Relaxed structures: I41/a CaWO4(001) on F-43m BN(100)

1 cell of CaWO4(001) on 4 of BN(100), with [100] along [01-1]; the film is strained by −2.2% and −2.2% in the plane and +1.9% along its normal. The learned potential PET-MAD placed the film on the substrate, for up to three pairs of terminations. DFT then relaxed up to 6 Å on each side of the interface, with the rest of the substrate held and the rest of the film rigid, and the same atoms of each slab alone.

The interface (32 B, 7 Ca, 32 N, 28 O and 7 W atoms), relaxed in r2SCAN+rVV10:
106
Lattice="0 5.1061 0 -5.1061 0 0 0 0 48" pbc="T T F"
N -2.555 1.281 6.902
N -0.002 3.834 6.902
B -3.549 1.277 7.856
B -1.563 1.278 7.856
B -4.116 3.831 7.856
B -0.996 3.83 7.856
N -3.83 0 8.681
N -1.278 0 8.681
N -3.831 2.553 8.681
N -1.277 2.553 8.681
B 0 0.021 9.605
B 0 2.533 9.605
B -2.553 2.574 9.605
B -2.553 5.086 9.605
N -2.554 1.277 10.486
N -0.001 1.276 10.495
N -2.554 3.829 10.495
N -0.001 3.83 10.486
B -3.83 1.276 11.395
B -1.276 1.276 11.395
B -3.83 3.83 11.395
B -1.276 3.83 11.395
N -3.83 0 12.298
N -1.276 0 12.298
N -3.83 2.553 12.298
N -1.276 2.553 12.298
B -2.553 0 13.2
B 0 0 13.2
B -2.553 2.553 13.2
B 0 2.553 13.2
N -2.553 1.276 14.103
N 0 1.276 14.103
N -2.553 3.83 14.103
N 0 3.83 14.103
B -3.83 1.276 15.005
B -1.276 1.276 15.005
B -3.83 3.83 15.005
B -1.276 3.83 15.005
N -3.83 0 15.908
N -1.276 0 15.908
N -3.83 2.553 15.908
N -1.276 2.553 15.908
B -2.553 0 16.811
B 0 0 16.811
B -2.553 2.553 16.811
B 0 2.553 16.811
N -2.552 1.281 17.711
N -0.004 1.28 17.71
N -2.549 3.826 17.71
N 0 3.825 17.711
B -3.83 1.275 18.609
B -1.281 1.288 18.62
B -3.829 3.831 18.609
B -1.272 3.818 18.62
N -3.829 0 19.487
N -1.276 0 19.501
N -3.829 2.553 19.51
N -1.276 2.553 19.558
B -0.035 0.059 20.395
B -5.057 2.5 20.448
B -2.602 2.605 20.448
B -2.518 5.047 20.395
O -2.549 1.202 21.317
N -5.047 1.28 21.3
N -2.612 3.825 21.3
O -0.004 3.904 21.317
W -3.828 5.105 22.456
Ca -1.275 2.553 22.95
O -5.038 0.427 23.714
O -2.619 4.675 23.714
O -2.548 1.903 24.769
O -0.002 3.199 24.769
Ca -1.275 5.104 25.647
W -3.828 2.551 25.808
O -4.627 1.238 26.723
O -3.027 3.862 26.723
O -2.089 1.302 27.587
O -0.459 3.798 27.587
W -1.274 2.55 28.574
Ca -3.827 5.104 28.575
O -0.026 1.736 29.562
O -2.522 3.365 29.562
O -2.522 0.812 30.456
O -0.026 4.288 30.456
Ca -3.827 2.55 31.444
W -1.274 5.103 31.443
O -0.46 1.245 32.43
O -2.089 3.855 32.43
O -3.012 1.245 33.325
O -4.642 3.855 33.325
Ca -1.274 2.551 34.312
W -3.827 5.104 34.312
O -5.075 0.812 35.299
O -2.579 4.289 35.299
O -2.588 1.737 36.219
O -5.068 3.365 36.219
W -3.827 2.551 37.204
Ca -1.275 5.105 37.209
O -4.678 1.309 38.164
O -2.978 3.792 38.167
O -2.164 1.278 39.103
O -0.387 3.827 39.106
Ca -3.829 0.002 40.014
W -1.278 2.554 40.026
O -0.119 1.674 41.02
O -2.443 3.43 41.019

The strained slab of I41/a CaWO4(001) alone (7 Ca, 28 O and 7 W atoms), relaxed in r2SCAN+rVV10:
42
Lattice="0 5.1061 0 -5.1061 0 0 0 0 33.6" pbc="T T F"
O -2.947 1.149 7.251
O -4.697 3.961 7.251
Ca -1.266 2.552 8.245
W -3.82 0 8.262
O -5.089 0.904 9.182
O -2.547 4.202 9.176
O -2.582 1.686 10.078
O -5.056 3.418 10.077
W -3.82 2.55 11.04
Ca -1.266 5.104 11.058
O -4.638 1.32 12.036
O -3.001 3.78 12.036
O -2.081 1.301 12.944
O -0.451 3.797 12.944
W -1.266 2.55 13.931
Ca -3.819 5.103 13.932
O -0.018 1.735 14.919
O -2.514 3.364 14.919
O -2.514 0.811 15.813
O -0.018 4.288 15.813
Ca -3.819 2.55 16.801
W -1.266 5.102 16.8
O -0.452 1.244 17.787
O -2.081 3.854 17.787
O -3.004 1.244 18.682
O -4.634 3.854 18.682
Ca -1.266 2.55 19.669
W -3.819 5.103 19.669
O -5.067 0.811 20.656
O -2.571 4.288 20.656
O -2.579 1.736 21.576
O -5.06 3.364 21.576
W -3.819 2.55 22.561
Ca -1.267 5.104 22.566
O -4.67 1.308 23.522
O -2.97 3.792 23.524
O -2.156 1.277 24.46
O -0.379 3.826 24.464
Ca -3.82 0.001 25.371
W -1.27 2.553 25.383
O -0.111 1.673 26.377
O -2.435 3.429 26.376

The interface (32 B, 7 Ca, 32 N, 28 O and 7 W atoms), relaxed in r2SCAN+rVV10:
106
Lattice="0 5.1061 0 -5.1061 0 0 0 0 48" pbc="T T F"
B -0.003 0.002 7.094
B -2.556 2.555 7.094
N -2.554 1.286 7.475
N -0.001 1.27 7.478
N -2.554 3.823 7.478
N -0.001 3.839 7.475
B -3.83 1.277 8.382
B -1.276 1.277 8.383
B -3.829 3.831 8.383
B -1.277 3.83 8.382
N -3.817 0 9.29
N -1.289 0 9.289
N -3.842 2.553 9.289
N -1.264 2.553 9.29
B -2.552 0.001 10.197
B 0 0 10.196
B -5.105 2.554 10.197
B -2.553 2.553 10.196
N -2.553 1.276 11.086
N 0 1.276 11.086
N -2.553 3.83 11.086
N 0 3.83 11.086
B -3.83 1.276 11.989
B -1.276 1.276 11.989
B -3.83 3.83 11.989
B -1.276 3.83 11.989
N -3.83 0 12.892
N -1.276 0 12.892
N -3.83 2.553 12.892
N -1.276 2.553 12.892
B -2.553 0 13.794
B 0 0 13.794
B -2.553 2.553 13.794
B 0 2.553 13.794
N -2.553 1.276 14.697
N 0 1.276 14.697
N -2.553 3.83 14.697
N 0 3.83 14.697
B -3.83 1.276 15.599
B -1.276 1.276 15.599
B -3.83 3.83 15.599
B -1.276 3.83 15.599
N -3.83 0 16.502
N -1.276 0 16.502
N -3.83 2.553 16.502
N -1.276 2.553 16.502
B -0.007 0.002 17.401
B -2.55 2.555 17.405
B -0.007 2.552 17.402
B -2.545 5.103 17.406
N -2.547 1.28 18.316
N -0.01 1.269 18.305
N -2.541 3.827 18.304
N -0.012 3.84 18.293
B -3.829 1.271 19.209
B -1.284 1.297 19.233
B -3.845 3.813 19.182
B -1.262 3.793 19.227
N -3.814 2.591 20.064
N -3.883 5.085 20.089
N -1.357 0.02 20.158
N -1.212 2.572 20.16
B -5.027 2.371 20.699
B -2.667 4.947 20.742
O -4.84 1.603 21.863
O -2.511 4.629 22.073
W -0.619 0.035 22.223
Ca -2.884 2.443 22.603
O -4.921 3.799 23.01
O -1.28 0.937 23.639
O -3.788 1.107 24.434
O -2.267 3.605 24.545
Ca -0.433 2.391 25.424
W -2.965 4.988 25.431
O -1.736 0.704 26.441
O -4.281 4.21 26.359
O -4.235 1.633 27.309
O -1.739 3.263 27.309
W -2.987 2.449 28.296
Ca -0.434 5.002 28.296
O -2.172 1.2 29.283
O -3.802 3.697 29.283
O -4.725 1.2 30.177
O -1.249 3.697 30.178
W -0.434 2.449 31.164
Ca -2.987 5.002 31.165
O -1.682 1.635 32.152
O -4.292 3.263 32.152
O -4.292 0.71 33.046
O -1.682 4.187 33.046
Ca -2.987 2.449 34.033
W -0.434 5.002 34.033
O -1.249 1.144 35.021
O -4.726 3.753 35.021
O -3.802 1.137 35.94
O -2.174 3.762 35.94
Ca -0.435 2.449 36.93
W -2.988 5.002 36.926
O -1.746 0.746 37.886
O -4.229 4.153 37.889
O -4.264 1.561 38.828
O -1.715 3.339 38.825
W -2.991 2.453 39.748
Ca -0.439 5.003 39.736
O -2.111 1.293 40.742
O -3.867 3.618 40.74
